Relaxed structures from a DFT study of a free-standing (001) film of 8 cation layers cut from polar orthorhombic (Pca21) Hf0.5Zr0.5O2; polar axis c, Hf and Zr in alternate planes, 1×2 cell, with 1 × (O²⁻ added on the positive face and O²⁻ taken off on the negative face) per 53 Å² cell

They can include metastable forms, forms that only their symmetry keeps from distorting, and reference structures, such as a clean host or a free molecule. Many lattices were held, and may come from another functional. Learned potentials proposed many of the starting structures, and made any amorphous part.

A film (16 Hf, 64 O and 16 Zr atoms), relaxed in r2SCAN+rVV10:
96
Lattice="5.0381 0 0 -0.0032 10.4978 0 0 0 34.1" pbc="T T F"
O 2.374 0.858 7.002
O 2.039 3.949 6.987
O 0.179 8.989 7.521
O 4.623 6.058 7.651
Zr 3.078 2.45 7.889
O 4.936 1.762 8.158
Hf 1.066 0.12 8.268
Hf 1.215 5.108 8.319
Zr 3.939 7.793 8.35
O 2.259 6.607 9.216
O 2.623 9.277 9.275
O 2.24 1.398 9.546
O 2.627 3.943 9.474
O 0.238 4.516 10.017
O 4.635 7.26 10.154
O 0.274 9.945 10.188
Hf 3.574 5.399 10.697
Zr 1.387 8.174 10.695
Hf 3.585 0.287 10.809
Zr 1.256 2.819 10.873
O 4.418 2.116 10.967
O 2.293 6.656 11.875
O 2.727 9.263 11.929
O 2.652 4.069 11.986
O 2.136 1.313 12.061
O 4.646 5.885 12.526
O 0.431 8.527 12.603
O 4.508 0.506 12.889
O 0.483 3.321 12.873
Zr 3.727 2.425 13.206
Zr 3.719 7.704 13.211
Hf 1.341 5.133 13.315
Hf 1.316 10.315 13.329
O 2.309 1.256 14.535
O 2.802 3.91 14.502
O 2.368 6.51 14.489
O 2.741 9.119 14.491
O 4.705 7.191 15.064
O 4.656 1.984 15.186
O 0.455 4.649 15.193
O 0.417 9.817 15.201
Zr 1.39 2.811 15.749
Hf 3.71 0.201 15.755
Hf 3.721 5.423 15.78
Zr 1.384 8.036 15.785
O 2.345 1.38 17.04
O 2.778 4.027 17.04
O 2.368 6.625 17.038
O 2.778 9.272 17.027
O 4.702 0.669 17.633
O 4.72 5.946 17.636
O 0.444 3.311 17.666
O 0.445 8.534 17.685
Zr 3.747 2.458 18.279
Hf 1.393 5.077 18.299
Zr 3.73 7.716 18.308
Hf 1.391 10.336 18.285
O 2.347 1.235 19.56
O 2.773 3.886 19.565
O 2.342 6.478 19.578
O 2.753 9.134 19.554
O 0.391 9.818 20.143
O 4.704 1.949 20.155
O 0.4 4.595 20.16
O 4.651 7.203 20.24
Hf 3.72 0.202 20.8
Zr 1.413 2.802 20.822
Hf 3.712 5.398 20.85
Zr 1.363 8.049 20.797
O 2.382 1.386 22.111
O 2.771 4.037 22.091
O 2.325 6.637 22.117
O 2.739 9.277 22.054
O 4.741 0.666 22.625
O 0.428 3.338 22.642
O 0.411 8.55 22.73
O 4.685 5.957 22.824
Zr 3.667 7.764 23.27
Zr 3.856 2.405 23.432
Hf 1.39 5.041 23.39
Hf 1.381 10.353 23.35
O 2.761 9.156 24.535
O 2.383 1.204 24.61
O 2.798 3.836 24.553
O 2.406 6.531 24.725
O 0.408 4.471 25.15
O 0.319 9.749 25.223
O 4.81 1.873 25.285
Hf 3.759 5.32 25.786
Zr 1.425 8.186 25.887
Hf 3.529 0.152 25.965
Zr 1.66 2.797 26.006
O 4.788 7.048 26.063
O 2.631 4.362 27.029
O 2.593 1.487 27.113
O 2.599 9.169 27.07

A film (16 Hf, 64 O and 16 Zr atoms), relaxed in r2SCAN+rVV10:
96
Lattice="5.0381 0 0 -0.0032 10.4978 0 0 0 34.4" pbc="T T F"
O 2.778 8.814 7.021
O 3.079 1.39 7.093
O 0.046 6.469 7.423
O 0.444 3.606 7.884
Hf 2.08 10.363 7.992
Zr 4.114 8.014 8.187
O 0.248 9.667 8.165
Zr 3.848 2.604 8.402
Hf 1.068 5.367 8.668
O 2.756 4.087 9.373
O 2.554 6.684 9.355
O 2.407 1.338 9.564
O 2.937 9.319 9.602
O 4.766 1.918 10.149
O 4.988 7.096 10.055
O 0.37 4.596 10.395
Zr 1.459 2.782 10.795
Hf 3.661 5.55 10.84
Zr 1.514 8.195 10.832
Hf 3.78 0.245 10.963
O 0.584 9.944 10.98
O 2.761 4.053 12.008
O 2.326 6.655 12.013
O 2.372 1.415 12.094
O 2.902 9.239 12.144
O 0.439 3.275 12.718
O 4.638 5.945 12.69
O 4.609 0.731 12.913
O 0.54 8.41 12.974
Hf 1.327 5.089 13.321
Hf 1.324 10.307 13.305
Zr 3.708 2.528 13.417
Zr 3.732 7.73 13.434
O 2.244 1.262 14.607
O 2.67 3.923 14.605
O 2.29 6.492 14.586
O 2.714 9.175 14.635
O 0.307 4.596 15.148
O 0.345 9.872 15.243
O 4.558 2.027 15.331
O 4.584 7.223 15.332
Hf 3.642 0.2 15.869
Zr 1.314 2.806 15.87
Hf 3.64 5.432 15.89
Zr 1.316 8.092 15.851
O 2.687 4.035 17.148
O 2.262 6.641 17.127
O 2.691 9.294 17.142
O 2.269 1.388 17.151
O 4.635 0.676 17.747
O 4.632 5.923 17.732
O 0.364 3.326 17.752
O 0.366 8.573 17.785
Zr 3.674 2.462 18.385
Hf 1.311 5.1 18.409
Zr 3.657 7.716 18.375
Hf 1.324 10.342 18.412
O 2.298 1.234 19.674
O 2.718 3.889 19.717
O 2.285 6.487 19.656
O 2.694 9.128 19.669
O 4.659 1.923 20.211
O 0.331 4.598 20.236
O 4.619 7.198 20.244
O 0.365 9.849 20.347
Hf 3.669 0.211 20.93
Zr 1.312 2.808 20.894
Zr 1.308 8.015 20.906
Hf 3.643 5.441 20.959
O 2.304 1.415 22.215
O 2.288 6.668 22.153
O 2.719 9.268 22.172
O 2.655 4.058 22.374
O 0.249 3.274 22.599
O 4.674 6.052 22.701
O 4.598 0.751 22.828
O 0.309 8.632 22.938
Hf 1.34 10.38 23.283
Hf 1.17 5.005 23.5
Zr 3.581 7.719 23.468
Zr 3.699 2.531 23.61
O 2.22 6.475 24.596
O 4.632 4.224 24.689
O 1.61 1.248 24.765
O 2.517 9.195 24.766
O 2.111 3.972 25.207
O 4.577 7.09 25.455
O 4.13 1.68 25.561
Hf 3.454 5.388 26.074
Zr 1.359 7.804 26.077
Hf 2.54 0.466 26.298
Zr 0.566 2.985 26.269
O 1.387 9.511 27.063
O 2.232 6.499 27.203
O 4.568 4.29 27.29
O 1.757 1.856 27.379

A film (16 Hf, 64 O and 16 Zr atoms), relaxed in r2SCAN+rVV10:
96
Lattice="5.0381 0 0 -0.0032 10.4978 0 0 0 34.4" pbc="T T F"
O 2.675 7.067 6.998
O 2.795 3.869 7.151
O 0.101 1.676 7.628
O 0.222 9.19 7.787
Hf 1.874 5.513 7.879
O 5.016 5.961 7.857
Zr 4.032 7.712 8.254
Zr 3.862 2.924 8.478
Hf 0.961 0.246 8.74
O 2.507 1.562 9.427
O 2.691 9.407 9.444
O 2.473 6.69 9.52
O 2.413 4.244 9.632
O 4.92 4.12 9.965
O 4.952 1.594 10.144
O 4.791 7.144 10.304
O 0.332 9.758 10.471
Zr 1.35 2.93 10.822
Hf 3.666 5.482 10.833
Zr 1.472 8.071 10.794
Hf 3.6 0.206 10.861
O 2.285 1.361 12.048
O 2.741 4.004 12.124
O 2.303 6.593 12.095
O 2.781 9.229 12.096
O 0.377 3.324 12.693
O 4.675 5.891 12.722
O 4.623 0.674 12.798
O 0.463 8.501 12.845
Zr 3.684 2.457 13.379
Hf 1.363 5.083 13.402
Zr 3.735 7.695 13.37
Hf 1.328 10.309 13.361
O 2.287 1.237 14.619
O 2.323 6.482 14.639
O 2.742 9.135 14.631
O 2.717 3.875 14.659
O 0.363 4.572 15.234
O 4.627 1.969 15.277
O 4.648 7.194 15.28
O 0.381 9.841 15.255
Hf 3.681 0.174 15.88
Zr 1.341 2.788 15.903
Hf 3.683 5.42 15.91
Zr 1.354 8.054 15.878
O 2.318 1.368 17.166
O 2.735 4.023 17.19
O 2.314 6.628 17.162
O 2.731 9.278 17.16
O 4.684 0.669 17.746
O 4.685 5.924 17.742
O 0.402 3.303 17.784
O 0.401 8.558 17.801
Zr 3.706 2.448 18.411
Hf 1.351 5.083 18.431
Zr 3.695 7.703 18.405
Hf 1.362 10.326 18.426
O 2.333 1.217 19.693
O 2.321 6.469 19.684
O 2.726 9.112 19.691
O 2.753 3.871 19.751
O 4.694 1.902 20.232
O 0.362 4.582 20.257
O 4.654 7.179 20.27
O 0.395 9.83 20.36
Zr 1.342 2.793 20.917
Zr 1.341 7.999 20.93
Hf 3.703 0.194 20.951
Hf 3.677 5.423 20.988
O 2.337 1.399 22.235
O 2.322 6.654 22.179
O 2.751 9.253 22.194
O 2.686 4.042 22.405
O 0.278 3.261 22.62
O 4.708 6.038 22.727
O 4.631 0.737 22.849
O 0.341 8.619 22.958
Hf 1.374 10.366 23.305
Hf 1.201 4.989 23.529
Zr 3.613 7.705 23.491
Zr 3.731 2.514 23.633
O 2.255 6.462 24.62
O 4.661 4.206 24.714
O 1.645 1.236 24.785
O 2.55 9.182 24.788
O 2.139 3.961 25.237
O 4.612 7.075 25.478
O 4.163 1.663 25.584
Hf 3.486 5.375 26.1
Zr 1.393 7.79 26.1
Hf 2.571 0.453 26.32
Zr 0.594 2.971 26.295
O 1.416 9.499 27.084
O 2.266 6.488 27.228
O 4.598 4.276 27.316
O 1.787 1.842 27.402

A film (16 Hf, 64 O and 16 Zr atoms), relaxed in r2SCAN+rVV10:
96
Lattice="5.0381 0 0 -0.0032 10.4978 0 0 0 34.1" pbc="T T F"
O 2.368 6.113 7.004
O 2.032 9.204 6.989
O 0.172 3.75 7.517
O 4.619 0.817 7.656
Zr 3.071 7.704 7.891
O 4.929 7.017 8.156
Hf 1.058 5.375 8.267
Hf 1.209 10.364 8.321
Zr 3.936 2.553 8.353
O 2.255 1.367 9.217
O 2.617 4.034 9.276
O 2.23 6.653 9.547
O 2.621 9.199 9.477
O 0.231 9.773 10.019
O 4.631 2.017 10.158
O 0.267 4.701 10.186
Hf 3.57 0.157 10.698
Zr 1.382 2.932 10.696
Hf 3.577 5.544 10.81
Zr 1.248 8.076 10.873
O 4.41 7.373 10.964
O 2.288 1.414 11.875
O 2.721 4.023 11.93
O 2.645 9.325 11.99
O 2.128 6.57 12.062
O 4.641 0.644 12.528
O 0.426 3.286 12.605
O 4.499 5.765 12.886
O 0.472 8.577 12.872
Zr 3.712 2.462 13.21
Zr 3.716 7.683 13.208
Hf 1.31 5.076 13.329
Hf 1.331 10.388 13.316
O 2.362 1.268 14.484
O 2.735 3.88 14.49
O 2.298 6.514 14.538
O 2.79 9.164 14.508
O 4.698 1.947 15.064
O 0.408 4.579 15.197
O 4.645 7.242 15.186
O 0.444 9.903 15.195
Hf 3.711 0.179 15.778
Zr 1.378 2.797 15.781
Hf 3.698 5.459 15.757
Zr 1.373 8.067 15.756
O 2.361 1.38 17.026
O 2.77 4.034 17.028
O 2.331 6.639 17.042
O 2.763 9.284 17.05
O 4.715 0.695 17.633
O 4.689 5.935 17.634
O 0.439 3.299 17.665
O 0.426 8.567 17.685
Zr 3.728 2.473 18.292
Hf 1.374 5.097 18.283
Zr 3.723 7.714 18.291
Hf 1.387 10.333 18.306
O 2.347 1.244 19.55
O 2.748 3.897 19.561
O 2.324 6.494 19.563
O 2.758 9.131 19.587
O 0.367 4.59 20.128
O 4.686 1.945 20.163
O 4.672 7.217 20.191
O 0.42 9.84 20.207
Hf 3.731 0.187 20.809
Zr 1.373 2.836 20.789
Hf 3.677 5.437 20.834
Zr 1.372 8.026 20.841
O 2.377 1.398 22.055
O 2.719 4.047 22.112
O 2.328 6.655 22.087
O 2.782 9.29 22.118
O 0.372 3.304 22.629
O 4.687 5.969 22.631
O 4.722 0.681 22.701
O 0.428 8.608 22.882
Hf 1.461 10.405 23.256
Zr 3.737 2.489 23.375
Hf 1.248 5.025 23.427
Zr 3.707 7.673 23.394
O 2.319 1.269 24.543
O 2.266 6.446 24.548
O 2.671 3.848 24.615
O 2.639 9.203 24.754
O 4.748 1.839 25.248
O 0.218 4.514 25.232
O 4.64 7.09 25.185
Hf 3.64 0.294 25.89
Hf 3.426 5.421 25.933
Zr 1.293 7.955 25.856
Zr 1.569 2.764 26.038
O 0.206 9.639 26.227
O 2.463 6.961 27.016
O 2.482 1.263 27.099
O 2.512 4.118 27.111

A film (16 Hf, 64 O and 16 Zr atoms), relaxed in r2SCAN+rVV10:
96
Lattice="5.0381 0 0 -0.0032 10.4978 0 0 0 34.1" pbc="T T F"
O 2.36 6.11 7
O 2.023 9.201 6.987
O 0.17 3.745 7.516
O 4.614 0.814 7.653
Zr 3.064 7.702 7.887
O 4.921 7.011 8.152
Hf 1.053 5.372 8.266
Hf 1.205 10.362 8.32
Zr 3.933 2.55 8.352
O 2.252 1.365 9.216
O 2.615 4.032 9.275
O 2.226 6.651 9.545
O 2.618 9.197 9.474
O 0.229 9.77 10.018
O 4.628 2.014 10.156
O 0.265 4.697 10.185
Hf 3.568 0.154 10.697
Zr 1.38 2.929 10.695
Hf 3.574 5.542 10.807
Zr 1.247 8.074 10.873
O 4.409 7.37 10.963
O 2.287 1.412 11.874
O 2.72 4.02 11.928
O 2.644 9.322 11.989
O 2.127 6.567 12.061
O 4.641 0.641 12.527
O 0.426 3.283 12.604
O 4.5 5.762 12.887
O 0.472 8.574 12.871
Zr 3.712 2.459 13.21
Zr 3.717 7.679 13.208
Hf 1.31 5.072 13.329
Hf 1.331 10.385 13.316
O 2.364 1.264 14.484
O 2.736 3.876 14.49
O 2.299 6.51 14.538
O 2.791 9.16 14.508
O 4.699 1.944 15.064
O 0.41 4.575 15.197
O 4.647 7.239 15.187
O 0.446 9.899 15.195
Hf 3.713 0.176 15.778
Zr 1.38 2.793 15.781
Hf 3.7 5.456 15.757
Zr 1.376 8.063 15.757
O 2.364 1.377 17.028
O 2.774 4.031 17.028
O 2.335 6.635 17.044
O 2.767 9.28 17.051
O 4.718 0.69 17.634
O 4.692 5.931 17.635
O 0.444 3.295 17.667
O 0.431 8.563 17.687
Zr 3.733 2.469 18.293
Hf 1.378 5.093 18.285
Zr 3.727 7.71 18.292
Hf 1.391 10.329 18.308
O 2.352 1.239 19.551
O 2.754 3.893 19.562
O 2.329 6.49 19.565
O 2.763 9.127 19.588
O 0.373 4.586 20.13
O 4.691 1.941 20.165
O 4.678 7.213 20.193
O 0.426 9.836 20.209
Hf 3.737 0.183 20.811
Zr 1.38 2.831 20.791
Hf 3.682 5.432 20.835
Zr 1.378 8.022 20.842
O 2.383 1.393 22.058
O 2.726 4.042 22.114
O 2.334 6.65 22.089
O 2.787 9.286 22.119
O 0.379 3.299 22.631
O 4.693 5.963 22.633
O 4.728 0.675 22.704
O 0.435 8.602 22.883
Hf 1.467 10.4 23.259
Zr 3.744 2.485 23.377
Hf 1.254 5.02 23.429
Zr 3.714 7.668 23.395
O 2.326 1.264 24.545
O 2.273 6.44 24.55
O 2.678 3.843 24.616
O 2.648 9.197 24.755
O 4.756 1.836 25.25
O 0.226 4.509 25.235
O 4.648 7.084 25.187
Hf 3.649 0.288 25.891
Hf 3.435 5.415 25.935
Zr 1.303 7.948 25.856
Zr 1.578 2.758 26.041
O 0.216 9.634 26.221
O 2.472 6.955 27.018
O 2.491 1.257 27.102
O 2.522 4.111 27.113

A film (16 Hf, 64 O and 16 Zr atoms), relaxed in r2SCAN+rVV10:
96
Lattice="5.0381 0 0 -0.0032 10.4978 0 0 0 34.1" pbc="T T F"
O 2.36 6.106 7.003
O 2.024 9.197 6.991
O 0.171 3.74 7.52
O 4.615 0.809 7.657
Zr 3.064 7.697 7.891
O 4.921 7.005 8.156
Hf 1.053 5.367 8.269
Hf 1.206 10.358 8.324
Zr 3.934 2.546 8.356
O 2.253 1.36 9.22
O 2.616 4.028 9.278
O 2.227 6.647 9.549
O 2.619 9.193 9.478
O 0.23 9.766 10.022
O 4.63 2.01 10.16
O 0.266 4.693 10.189
Hf 3.569 0.15 10.701
Zr 1.382 2.925 10.699
Hf 3.576 5.538 10.811
Zr 1.249 8.07 10.877
O 4.411 7.366 10.968
O 2.289 1.408 11.878
O 2.722 4.016 11.932
O 2.646 9.318 11.993
O 2.129 6.563 12.065
O 4.642 0.637 12.531
O 0.428 3.279 12.608
O 4.502 5.757 12.891
O 0.474 8.57 12.875
Zr 3.715 2.456 13.214
Zr 3.719 7.675 13.211
Hf 1.313 5.068 13.333
Hf 1.333 10.382 13.32
O 2.366 1.261 14.489
O 2.739 3.873 14.494
O 2.303 6.506 14.541
O 2.794 9.157 14.512
O 4.702 1.941 15.067
O 0.414 4.572 15.204
O 4.651 7.235 15.19
O 0.448 9.896 15.2
Hf 3.715 0.174 15.783
Zr 1.384 2.789 15.787
Hf 3.704 5.453 15.761
Zr 1.38 8.06 15.759
O 2.368 1.376 17.034
O 2.779 4.027 17.031
O 2.341 6.633 17.045
O 2.771 9.278 17.058
O 4.722 0.693 17.636
O 4.695 5.928 17.644
O 0.448 3.29 17.677
O 0.435 8.558 17.685
Zr 3.737 2.466 18.301
Hf 1.385 5.09 18.289
Zr 3.731 7.711 18.295
Hf 1.385 10.325 18.313
O 2.353 1.233 19.557
O 2.761 3.889 19.56
O 2.339 6.488 19.561
O 2.763 9.13 19.598
O 0.389 4.582 20.135
O 4.678 1.945 20.204
O 4.684 7.214 20.198
O 0.404 9.836 20.194
Hf 3.711 0.174 20.841
Zr 1.392 2.807 20.792
Hf 3.703 5.435 20.818
Zr 1.389 8.039 20.841
O 2.36 1.388 22.076
O 2.757 4.038 22.095
O 2.357 6.641 22.084
O 2.775 9.291 22.152
O 0.427 3.312 22.648
O 4.714 5.943 22.647
O 4.716 0.669 22.744
O 0.469 8.562 22.798
Zr 3.753 2.512 23.305
Zr 3.759 7.693 23.35
Hf 1.302 5.035 23.405
Hf 1.393 10.348 23.403
O 2.416 1.301 24.53
O 2.349 6.46 24.535
O 2.754 3.878 24.6
O 2.846 9.157 24.725
O 4.823 1.969 25.245
O 4.72 7.127 25.209
O 0.333 4.58 25.268
O 0.49 9.824 25.41
Hf 3.758 0.354 25.73
Zr 1.432 7.918 25.743
Hf 3.54 5.419 25.916
Zr 1.675 2.777 26.033
O 2.603 1.216 27.049
O 2.55 6.99 26.999
O 2.642 4.114 27.109
